Relaxed surfaces of YTa3N6 (P21/m)

Miller indices refer to the conventional cell with roughly a = 8.4 Å, b = 3.1 Å, c = 8.4 Å, beta = 90.3°. A slab's termination, or an adsorbate's site, needn't be the most stable one. Unless it was free, the lattice is the bulk crystal's, which may come from another functional.

A (10-1) slab (24 N, 12 Ta and 4 Y atoms), relaxed in r2SCAN with the first 16 atoms held:
40
Lattice="3.0922 0 0 0 11.9144 0 0 0 26.4733" pbc="T T F"
Y 0.773 1.764 11.438
Ta 0.773 7.735 11.427
N 2.319 3.613 11.481
Ta 2.319 10.83 12.075
Ta 0.773 4.754 12.221
N 2.319 6.316 12.266
N 2.319 8.604 12.673
N 2.319 0.924 13.009
N 0.773 10.849 13.465
N 0.773 3.169 13.8
N 0.773 5.458 14.207
Ta 2.319 7.019 14.252
Ta 0.773 0.944 14.398
Ta 2.319 4.039 15.047
N 0.773 8.16 14.993
Y 2.319 10.01 15.035
N 2.319 5.994 7.778
N 0.773 8.895 8.049
N 0.773 11.465 8.347
Ta 0.773 6.881 8.568
Ta 2.319 0.825 8.728
N 0.773 2.308 8.931
Ta 2.319 9.751 9.001
Y 2.319 4.166 9.22
N 2.319 7.916 9.943
N 0.773 5.628 10.181
N 2.319 0.295 10.533
N 0.773 9.921 10.804
N 2.319 1.852 15.669
N 0.773 11.479 15.94
N 2.319 6.145 16.292
N 0.773 3.857 16.53
Y 0.773 7.607 17.253
Ta 0.773 2.023 17.473
N 2.319 9.465 17.542
Ta 0.773 10.948 17.745
Ta 2.319 4.892 17.906
N 2.319 0.308 18.126
N 2.319 2.878 18.424
N 0.773 5.779 18.695

A (111) slab (48 N, 24 Ta and 8 Y atoms), relaxed in r2SCAN:
80
Lattice="8.8331 0 0 -1.2719 8.8367 0 0 0 25.9603" pbc="T T F"
N 3.942 3.984 7.706
N 7.556 4.44 7.905
N 5.58 6.451 7.879
N -0.064 1.099 7.964
N 1.378 5.742 8.011
Ta 6.248 8.305 8.015
N 5.84 0.187 8.443
Y 3.293 7.101 8.464
Ta 5.649 4.583 8.659
Y 4.196 1.808 8.759
Ta 8.214 2.801 8.852
Ta 2.435 4.254 8.956
Ta -0.236 5.835 8.975
N 1.644 8.682 9.1
N 1.875 2.417 9.347
N 6.341 2.639 9.386
Ta 1.257 0.526 9.706
N 6.977 8.128 9.772
N 4.095 3.909 10.129
N 0.127 4.325 10.117
N 2.537 5.843 10.414
Ta 6.475 0.566 10.525
N 6.36 5.342 10.534
N 8.129 1.867 10.842
N -0.028 6.909 10.759
N 4.588 7.401 10.788
N 4.783 1.193 11.243
Y 2.289 8.005 11.344
Ta 4.409 5.468 11.389
Ta 7.278 3.714 11.631
Ta 6.942 7.053 11.636
N 1.779 0.726 11.761
Y 3.097 2.699 11.763
Ta 1.077 5.233 11.827
N 7.174 0.153 12.439
N 0.848 3.32 12.439
N 5.424 3.698 12.497
Ta 0.121 1.351 12.66
N 7.826 5.328 12.735
N 2.945 4.833 12.774
N 5.321 6.287 13.226
N 1.368 6.782 13.186
Ta 5.465 1.428 13.3
N 7.245 2.626 13.521
N -1.11 7.917 13.463
N 3.465 8.296 13.521
Ta 3.237 6.382 14.133
Y 2.489 0.08 14.197
N 3.807 2.053 14.199
Ta 6.205 4.562 14.324
Ta 5.869 7.902 14.329
Y 2.025 3.61 14.616
Ta -0.095 6.148 14.572
N 0.803 1.585 14.718
N 6.29 0.912 15.118
N -0.274 4.214 15.172
N 4.342 4.707 15.202
Ta 7.944 2.213 15.435
N 6.787 6.274 15.427
N 1.777 5.772 15.546
N 4.186 7.29 15.843
N 0.218 7.707 15.831
N 6.17 3.488 16.188
Ta 4.329 2.253 16.254
N 8.078 0.14 16.575
N 3.711 0.362 16.614
N 2.67 2.934 16.861
Ta 4.55 5.781 16.986
Ta 1.879 7.361 17.004
Ta 4.933 8.814 17.108
Y 1.39 0.97 17.201
Ta 7.498 7.032 17.301
N -0.254 2.592 17.517
Y 1.021 4.514 17.497
Ta 6.898 3.311 17.945
N 2.935 5.873 17.949
N 5.65 1.679 17.996
N 7.567 5.164 18.081
N 5.591 7.176 18.055
N 0.372 7.631 18.255

A (20-1) slab (36 N, 18 Ta and 6 Y atoms), relaxed in r2SCAN with the first 24 atoms held:
60
Lattice="3.0922 0 0 0 18.7266 0 0 0 27.4493" pbc="T T F"
Ta 0.773 8.596 11.43
N 0.773 16.318 11.405
N 2.319 9.81 12.345
Ta 2.319 17.532 12.32
N 0.773 12.189 12.4
N 2.319 7.508 12.669
Ta 0.773 14.388 12.664
N 2.319 4.695 12.761
N 2.319 1.067 12.885
Ta 0.773 6.009 13.111
Y 0.773 2.924 13.295
N 2.319 15.716 13.543
N 0.773 17.813 13.906
Y 2.319 11.879 14.154
Ta 2.319 8.793 14.339
N 0.773 13.735 14.565
N 0.773 10.107 14.688
Ta 2.319 0.414 14.785
N 0.773 7.295 14.78
N 2.319 2.613 15.049
N 0.773 4.993 15.104
Ta 0.773 15.997 15.13
Ta 2.319 6.207 16.019
N 2.319 17.211 16.045
N 0.773 9.204 7.857
N 2.319 6.065 8.382
Ta 2.319 10.103 8.723
Ta 0.773 7.152 8.875
N 2.319 15.989 8.991
N 2.319 0.011 9.143
N 2.319 12.246 9.136
Y 0.773 14.19 9.441
Ta 0.773 17.305 9.527
N 2.319 8.398 9.926
Y 2.319 4.666 10.328
N 0.773 10.428 10.325
N 0.773 2.686 10.59
Ta 2.319 1.254 10.669
N 0.773 6.286 10.773
Ta 2.319 11.736 11.094
N 0.773 18.598 11.211
N 2.319 13.945 11.289
N 0.773 0.858 16.161
N 2.319 14.931 16.239
Ta 0.773 3.066 16.355
N 2.319 8.516 16.676
Ta 0.773 13.548 16.78
N 2.319 12.116 16.86
N 2.319 4.374 17.124
Y 0.773 10.136 17.121
N 0.773 6.404 17.524
Ta 2.319 16.224 17.922
Y 2.319 0.612 18.008
N 0.773 2.556 18.313
N 0.773 14.791 18.306
N 0.773 17.54 18.458
Ta 2.319 7.65 18.574
Ta 0.773 4.699 18.726
N 0.773 8.737 19.067
N 2.319 5.598 19.593

A (112) slab (60 N, 30 Ta and 10 Y atoms), relaxed in r2SCAN:
100
Lattice="8.9278 0 0 2.3294 10.0639 0 0 0 27.7737" pbc="T T F"
N 6.622 6.779 7.624
N 8.22 9.438 8.014
N 3.596 4.241 8.526
Ta 6.035 5.097 8.519
Ta 8.066 7.512 8.706
Y 5.61 9.342 8.703
N 10.018 6.932 8.828
N 1.566 0.746 8.963
N 4.23 1.509 9.008
Ta 2.535 2.523 8.997
N 6.353 3.067 8.978
N 3.754 7.654 9.03
Y 10.912 9.177 8.957
Ta 2.777 6.013 9.228
Ta 6.096 0.88 9.31
N 7.722 5.257 9.472
N 1.033 3.73 9.748
N 8.07 1.271 9.878
Ta 8.043 3.276 10.185
N 5.196 5.379 10.219
N 6.688 7.743 10.266
N 8.892 9.07 10.341
Ta 4.794 3.307 10.606
N 2.805 2.473 11.009
Ta 1.271 0.77 11.086
N 2.64 5.926 11.247
Y 4.522 7.639 11.237
N 5.479 9.851 11.197
Ta 7.033 5.931 11.285
N 5.453 1.345 11.398
N 2.704 9.146 11.467
Ta 1.612 4.241 11.648
Y 9.887 7.538 11.626
N 6.68 3.633 11.675
Ta 7.403 9.262 11.655
N 8.895 5.277 11.82
N 9.102 2.329 12.061
N 4.228 3.654 12.538
N 7.756 7.424 12.609
Ta 7.182 1.68 12.684
Ta 3.745 1.629 12.831
N 5.59 6.028 12.768
N 9.255 9.73 12.95
N 1.764 0.811 13.24
N 4.451 8.223 13.643
Ta 2.602 9.24 13.618
Ta 6.015 4.167 13.693
Y 3.465 5.865 13.657
N 6.692 9.746 13.744
N 1.669 4.24 13.8
N 5.637 1.97 14.03
N 1.731 7.476 13.973
N 7.878 3.493 14.13
Y 8.863 5.851 14.116
Ta 6.313 7.549 14.081
Ta 0.798 2.476 14.156
N 8.235 0.841 14.534
N 3.073 1.986 14.823
Ta 6.254 0.024 14.943
N 6.739 5.688 15.005
Ta 5.146 10.037 15.09
N 4.572 4.292 15.165
N 8.1 8.062 15.236
N 3.226 9.388 15.712
N 3.433 6.439 15.953
Ta 4.925 2.454 16.118
Y 2.441 4.178 16.148
Ta 1.788 7.475 16.126
N 5.648 8.083 16.098
N 0.697 2.57 16.307
N 4.545 0.307 16.376
Y 7.807 4.077 16.536
Ta 5.295 5.785 16.489
N 9.688 5.79 16.526
N 6.849 1.865 16.576
Ta 8.728 0.882 16.688
N 9.523 9.243 16.765
Ta 7.534 8.409 17.168
N 3.436 2.647 17.432
N 5.64 3.973 17.508
N 7.132 6.337 17.555
Ta 4.285 8.44 17.589
N 1.928 0.381 17.896
N 2.368 7.986 18.026
N 4.606 6.459 18.301
Ta 3.903 0.773 18.464
Ta 9.551 5.703 18.546
N 8.574 4.062 18.744
N 5.769 0.143 18.766
N 8.433 0.906 18.811
Y 1.416 2.539 18.817
N 5.976 8.649 18.795
Ta 9.793 9.193 18.777
N 2.31 4.784 18.945
Y 6.719 2.374 19.071
Ta 4.262 4.204 19.068
N 8.732 7.476 19.248
Ta 6.293 6.62 19.255
N 4.108 2.279 19.76
N 5.706 4.937 20.149

A (100) slab (48 N, 24 Ta and 8 Y atoms), relaxed in r2SCAN with the first 38 atoms held:
80
Lattice="6.1844 0 0 0 8.2742 0 0 0 32.0455" pbc="T T F"
N 2.319 4.583 12.593
N 5.411 4.583 12.593
N 0.773 0.918 13.148
N 3.865 0.918 13.148
Ta 2.319 2.498 13.341
Ta 5.411 2.498 13.341
Ta 0.773 5.574 13.568
Ta 3.865 5.574 13.568
N 2.319 7.154 13.761
N 5.411 7.154 13.761
N 0.773 3.489 14.315
N 3.865 3.489 14.315
Ta 0.773 8.115 15.054
Ta 3.865 8.115 15.054
N 2.319 1.335 15.33
N 5.411 1.335 15.33
N 0.773 5.839 15.56
N 3.865 5.839 15.56
Y 2.319 3.995 16.023
Y 5.411 3.995 16.023
N 2.319 7.695 16.649
N 5.411 7.695 16.649
N 0.773 2.649 17.292
N 3.865 2.649 17.292
Ta 2.319 1.317 17.567
Ta 5.411 1.317 17.567
Ta 0.773 6.553 17.714
Ta 3.865 6.553 17.714
N 2.319 5.22 17.989
N 5.411 5.22 17.989
N 0.773 0.175 18.633
N 3.865 0.175 18.633
Y 0.773 3.875 19.259
Y 3.865 3.875 19.259
N 2.319 2.031 19.721
N 5.411 2.031 19.721
N 0.773 6.534 19.951
N 3.865 6.534 19.951
Y 5.411 3.945 7.737
N 5.411 7.851 8.462
N 2.319 7.994 8.495
N 0.693 2.603 8.637
N 3.945 2.603 8.637
Ta 2.319 1.568 9.321
Ta 5.411 1.347 9.424
N 5.411 5.326 9.359
Ta 0.818 6.9 9.449
Ta 3.82 6.9 9.449
N 2.319 5.475 9.467
N 0.793 0.432 10.442
N 3.845 0.432 10.442
Y 0.779 4.142 10.807
Y 3.859 4.142 10.807
N 2.319 2.343 11.253
N 5.411 2.302 11.329
N 0.75 6.667 11.536
N 3.888 6.667 11.536
Ta 2.319 8.23 11.932
Ta 5.411 8.203 11.952
Ta 2.319 8.01 20.223
Ta 5.411 8.062 20.249
N 2.319 4.324 20.965
N 5.411 4.309 20.981
N 0.75 0.731 21.58
N 3.888 0.731 21.58
Ta 2.319 2.323 21.709
Ta 5.411 2.433 21.812
Ta 0.762 5.374 21.945
Ta 3.876 5.374 21.945
N 2.319 6.875 21.976
N 5.411 6.855 22.039
N 0.826 3.236 22.79
N 3.812 3.236 22.79
Ta 0.783 7.896 23.411
Ta 3.856 7.896 23.411
N 0.935 5.823 23.867
N 3.704 5.823 23.867
N 2.319 0.632 24.034
N 5.411 0.382 24.229
Y 2.319 4.14 24.397

A (101) slab (24 N, 12 Ta and 4 Y atoms), relaxed in r2SCAN:
40
Lattice="3.0922 0 0 0 11.6301 0 0 0 26.678" pbc="T T F"
N 2.319 11.068 7.781
N 0.773 1.911 8.118
N 2.319 8.413 8.34
N 2.319 5.785 8.707
Ta 0.773 9.932 8.655
Y 0.773 4.043 8.772
Ta 2.319 1.07 8.978
Ta 0.773 7.14 9.178
N 2.319 10.734 10.037
N 2.319 3.237 10.264
N 0.773 8.606 10.554
N 0.773 1.052 10.772
N 0.773 5.98 11.054
Ta 0.773 10.709 11.54
Ta 2.319 4.694 11.569
Ta 2.319 1.852 12.115
Y 2.319 7.7 12.135
N 0.773 3.453 12.445
N 2.319 9.926 12.737
N 0.773 0.591 13.077
N 2.319 5.296 13.601
N 0.773 7.592 13.941
N 2.319 2.434 14.233
Y 0.773 9.818 14.543
Ta 0.773 4.035 14.563
Ta 0.773 1.194 15.109
Ta 2.319 6.809 15.138
N 2.319 11.537 15.624
N 2.319 4.835 15.906
N 2.319 8.911 16.124
N 0.773 2.65 16.414
N 0.773 6.784 16.641
Ta 2.319 10.377 17.5
Ta 0.773 4.818 17.7
Y 2.319 1.844 17.906
N 0.773 0.103 17.971
Ta 2.319 7.586 18.023
N 0.773 9.105 18.338
N 2.319 3.977 18.56
N 0.773 6.449 18.897

A (101) slab (36 N, 18 Ta and 6 Y atoms), relaxed in r2SCAN:
60
Lattice="3.0922 0 0 0 11.6301 0 0 0 32.6348" pbc="T T F"
N 2.319 11.131 7.773
N 0.773 1.957 8.147
N 2.319 8.468 8.287
Ta 0.773 9.985 8.622
N 2.319 5.836 8.667
Y 0.773 4.093 8.795
Ta 2.319 1.124 9.011
Ta 0.773 7.184 9.115
N 2.319 10.774 10.019
N 2.319 3.268 10.275
N 0.773 8.607 10.512
N 0.773 1.089 10.803
N 0.773 5.968 11.046
Ta 0.773 10.749 11.53
Ta 2.319 4.689 11.603
Y 2.319 7.712 12.071
Ta 2.319 1.847 12.185
N 0.773 3.447 12.481
N 2.319 9.921 12.671
N 0.773 0.607 13.103
N 2.319 5.303 13.638
N 0.773 7.601 13.95
N 2.319 2.452 14.325
Y 0.773 9.875 14.473
Ta 0.773 4.034 14.566
Ta 2.319 6.894 15.131
Ta 0.773 1.208 15.312
N 2.319 11.456 15.333
N 2.319 4.916 15.936
N 2.319 8.923 16.124
N 0.773 2.851 16.511
N 0.773 6.858 16.698
N 0.773 0.318 17.302
Ta 2.319 10.567 17.323
Ta 0.773 4.88 17.504
Ta 2.319 7.741 18.069
Y 2.319 1.9 18.161
N 0.773 9.323 18.31
N 2.319 4.174 18.685
N 0.773 6.471 18.996
N 2.319 11.167 19.532
N 0.773 1.854 19.964
N 2.319 8.327 20.154
Ta 0.773 9.928 20.45
Y 0.773 4.062 20.564
Ta 0.773 7.086 21.032
Ta 2.319 1.025 21.105
N 2.319 5.807 21.589
N 2.319 10.686 21.832
N 2.319 3.168 22.123
N 0.773 8.507 22.36
N 0.773 1.001 22.615
Ta 2.319 4.591 23.52
Ta 0.773 10.651 23.624
Y 2.319 7.682 23.84
Ta 2.319 1.789 24.013
N 0.773 5.939 23.968
N 0.773 3.307 24.348
N 2.319 9.818 24.488
N 0.773 0.644 24.862

A (11-2) slab (60 N, 30 Ta and 10 Y atoms), relaxed in r2SCAN:
100
Lattice="8.9278 0 0 -1.9546 10.1434 0 0 0 27.3664" pbc="T T F"
N 6.218 2.947 7.689
N 0.065 1.463 8.002
Y 5.374 5.076 7.981
N 3.365 6.87 8.254
N 4.079 10.082 8.486
Ta 2.612 8.902 8.579
N 6.328 8.283 8.672
N 3.308 0.371 8.75
Ta 7.872 3.246 8.778
Ta 5.034 1.81 8.884
N 3.469 3.095 8.899
Ta 1.619 1.863 9.143
N 0.953 3.837 9.102
N 7.31 5.228 9.128
Ta 6.225 10.069 9.156
Ta 2.525 5.175 9.309
N 1.219 6.549 9.675
Y -0.847 7.398 9.733
N 4.569 5.176 10.043
N -0.852 9.994 10.137
N 6.145 3.049 10.237
Y 4.649 7.5 10.184
N 8.461 2.186 10.353
N 2.544 8.715 10.505
N 4.786 1.32 10.947
Ta 1.035 10.101 10.938
N 5.254 9.888 11.03
Ta 6.658 5.01 11.062
N 2.262 2.081 11.213
Ta 4.069 3.341 11.207
N 2.345 4.688 11.384
N 6.442 6.992 11.509
Ta 6.9 1.636 11.597
Ta 0.558 3.458 11.585
Ta 1.606 6.784 11.592
N -0.202 5.423 11.728
N 0.281 8.285 11.876
N 3.512 6.931 12.296
Y 7.068 9.197 12.285
N 7.405 3.668 12.526
N 5.058 4.763 12.57
Y 3.495 9.288 12.623
N 0.049 1.455 12.714
N 3.296 0.154 12.992
N 3.77 2.968 13.31
Ta 1.903 1.599 13.393
Ta 5.6 6.72 13.412
N 6.093 1.378 13.491
Ta 3.032 5.006 13.501
N 1.224 3.725 13.595
N 1.278 6.349 13.771
Ta -0.53 5.068 13.865
N 5.337 8.696 13.875
Ta 5.829 3.354 13.954
Ta 0.599 8.475 13.973
N -1.268 7.105 14.057
N -0.794 9.919 14.374
Y 7.935 0.785 14.744
N 2.453 8.619 14.652
N 6.372 5.31 14.796
N 4.025 6.406 14.84
Y 4.362 0.876 15.081
N 7.918 3.143 15.071
N 2.221 1.788 15.49
N 2.704 4.651 15.638
Ta 0.896 3.289 15.774
Ta 1.944 6.615 15.782
Ta 4.53 8.438 15.77
N 4.988 3.082 15.857
N 0.157 5.386 15.982
Ta 7.361 6.732 16.16
N 0.24 7.992 16.153
N 6.176 0.185 16.337
Ta 4.772 5.064 16.305
N 6.644 8.753 16.419
Ta -0.487 10.116 16.428
N -0.042 1.358 16.862
N 2.968 7.887 17.013
N 5.285 7.024 17.13
N 3.353 0.079 17.229
Y 6.781 2.573 17.183
N 6.861 4.897 17.323
Y 3.349 2.675 17.633
N 1.283 3.524 17.691
Ta -0.023 4.899 18.057
Ta 5.204 0.004 18.21
N 4.12 4.845 18.238
Ta 0.883 8.211 18.223
N 1.549 6.237 18.265
N -0.967 6.978 18.467
Ta 6.396 8.264 18.482
Ta 3.558 6.827 18.589
N -0.806 9.703 18.616
N 5.102 1.791 18.695
Ta -0.11 1.171 18.787
N 5.396 10.135 18.88
N 8.065 3.203 19.112
Y 6.055 4.998 19.386
N 2.437 8.61 19.365
N 5.212 7.127 19.678

A (011) slab (48 N, 24 Ta and 8 Y atoms), relaxed in r2SCAN:
80
Lattice="8.3752 0 0 0.1998 8.8309 0 0 0 26.3434" pbc="T T F"
N 3.943 4.965 7.561
N 0.26 4.051 7.672
Y 6.835 5.223 7.779
N 6.941 7.551 7.794
N 5.885 2.553 7.967
N 4.254 8.578 7.961
N 0.96 0.439 8.221
Ta 5.711 0.678 8.478
Ta 0.646 2.375 8.479
N 2.534 2.464 8.628
Ta 4.091 6.703 8.565
Ta 4.308 3.488 8.735
N 2.242 7.008 8.773
Ta 8.457 7.772 8.96
Y 1.667 4.93 9.334
Ta 2.641 0.314 9.455
N 5.3 5.18 9.671
N 7.096 0.244 9.948
N 4.601 1.179 10.049
N 8.127 5.95 9.952
N 0.339 2.844 10.42
N 4.112 7.574 10.611
N 3.463 3.738 10.722
N 1.16 8.206 10.94
Y 6.899 4.18 10.993
Ta 5.87 8.558 11.345
Ta 0.053 1.179 11.528
N 2.389 1.167 11.451
Ta 4.223 5.577 11.481
N 2.233 5.879 11.586
N 6.38 1.96 11.843
Ta 4.358 2.285 11.865
Ta 8.444 6.644 11.88
N 6.216 6.605 11.982
Ta 2.763 8.052 12.321
Y 1.727 3.665 12.38
N 5.161 4.107 12.645
N 7.563 8.379 12.702
N 4.534 0.176 12.895
N 8.163 4.827 12.914
N 0.412 1.838 13.429
N 4.041 6.49 13.448
N 1.212 7.117 13.641
N 3.414 2.558 13.698
Y 6.848 3 13.964
Ta 6.012 7.445 14.022
N 2.359 0.06 14.361
Ta 0.131 0.021 14.463
Ta 4.217 4.38 14.479
N 2.195 4.705 14.501
N 6.342 0.787 14.758
Ta 0.147 5.487 14.815
Ta 4.352 1.088 14.863
N 6.185 5.498 14.892
Ta 2.905 6.938 14.998
Y 1.676 2.485 15.351
N 7.615 7.29 15.403
N 5.112 2.927 15.621
N 4.663 7.922 15.732
N 8.236 3.822 15.923
N 3.974 5.486 16.294
N 0.448 0.715 16.391
N 1.479 6.421 16.395
N 3.275 1.485 16.672
Ta 5.934 6.351 16.888
Y 6.908 1.735 17.01
Ta 0.317 7.724 17.384
Ta 4.267 3.178 17.608
N 6.533 8.488 17.57
N 6.041 4.201 17.716
Ta 4.684 8.793 17.778
Ta 7.929 4.29 17.864
Ta 2.864 5.988 17.865
N 7.615 6.227 18.122
N 2.69 4.113 18.377
N 4.521 6.918 18.383
N 1.834 7.945 18.549
Y 1.74 1.442 18.564
N 8.315 2.615 18.671
N 4.632 1.701 18.782

A (210) slab (60 N, 30 Ta and 10 Y atoms), relaxed in r2SCAN:
100
Lattice="8.2742 0 0 -0.2022 10.4091 0 0 0 27.6712" pbc="T T F"
Y 3.385 8.596 6.77
N 5.366 9.282 7.009
N 7.851 1.385 7.273
N 6.733 4.324 7.272
N 3.903 6.406 7.314
N 1.88 2.418 7.921
Ta -0.059 3.209 7.928
Ta 6.556 0.125 7.974
Ta 5.633 5.649 8.059
N 2.495 10.087 8.149
N 1.446 7.614 8.286
Ta 1.329 0.763 8.737
N 1.189 4.826 8.709
Ta 2.687 6.246 8.804
N 6.742 6.895 9.118
N 5.317 1.058 9.21
Y 3.638 2.803 9.248
N 7.66 9.889 9.338
N 4.707 4.945 9.602
Ta 0.142 7.986 9.629
N 7.866 2.785 9.873
Y 3.586 9.702 10.093
N 3.663 7.37 10.225
Ta 0.545 4.543 10.52
N 2.389 1.169 10.556
Ta 6.502 1.393 10.76
N 2.261 3.741 10.923
Ta 5.792 6.559 10.885
N 0.915 6.497 11.013
N 1.319 8.997 11.014
N 5.366 2.604 11.711
N 6.759 5.073 11.751
N 7.087 7.843 11.788
N 5.78 10.127 11.786
Ta 1.537 2.169 12.047
Ta 2.563 7.422 11.99
Y 3.969 4.461 12.135
Ta -0.045 9.665 12.263
N 7.923 1.479 12.406
N 4.58 6.791 12.509
N 3.502 9.158 12.681
N 0.415 4.115 12.755
Y 4.205 0.993 12.94
Ta 0.002 6.291 12.969
Ta 6.777 3.355 13.105
Ta 5.527 8.546 13.115
N 2.268 5.865 13.271
N 1.586 0.401 13.371
N 2.833 2.915 13.5
N 0.925 8.162 13.475
N 5.441 4.434 14.171
N 7.147 9.595 14.196
N 6.689 6.947 14.3
N 6.006 1.484 14.4
Ta 1.497 3.994 14.566
Ta 2.545 9.212 14.556
Ta -0.002 1.057 14.702
Y 4.07 6.356 14.731
N 7.859 3.233 14.916
N 4.57 8.6 14.991
N 3.694 0.557 15.162
N 0.351 5.869 15.265
Ta -0.157 8.092 15.409
Y 4.306 2.888 15.536
Ta 6.737 5.18 15.624
Ta 5.509 10.336 15.681
N 1.515 2.276 15.921
N 2.292 7.631 15.885
N 0.985 9.915 15.883
N 2.908 4.744 15.96
N 7.36 0.852 16.658
N 6.013 3.607 16.748
N 6.753 8.76 16.657
Ta 2.482 0.79 16.787
Ta 1.773 5.956 16.911
N 5.885 6.18 17.115
Ta 7.729 2.805 17.151
N 4.409 10.388 17.447
Y 4.486 8.055 17.578
N 0.408 4.564 17.798
Ta 7.93 9.771 18.042
N 3.568 2.404 18.069
N 0.412 7.869 18.333
Y 4.636 4.546 18.423
N 2.957 6.29 18.461
N 1.532 0.454 18.553
Ta 5.587 1.103 18.868
Ta 6.945 6.586 18.934
N 7.086 2.523 18.963
N 6.626 10.144 19.385
N 5.577 7.67 19.522
Ta 2.641 1.699 19.613
Ta 0.059 4.14 19.744
N 6.394 4.931 19.75
Ta 1.718 7.224 19.697
N 4.372 0.942 20.358
N 1.541 3.025 20.399
N 0.423 5.964 20.398
N 2.706 8.476 20.662
Y 4.686 9.162 20.902
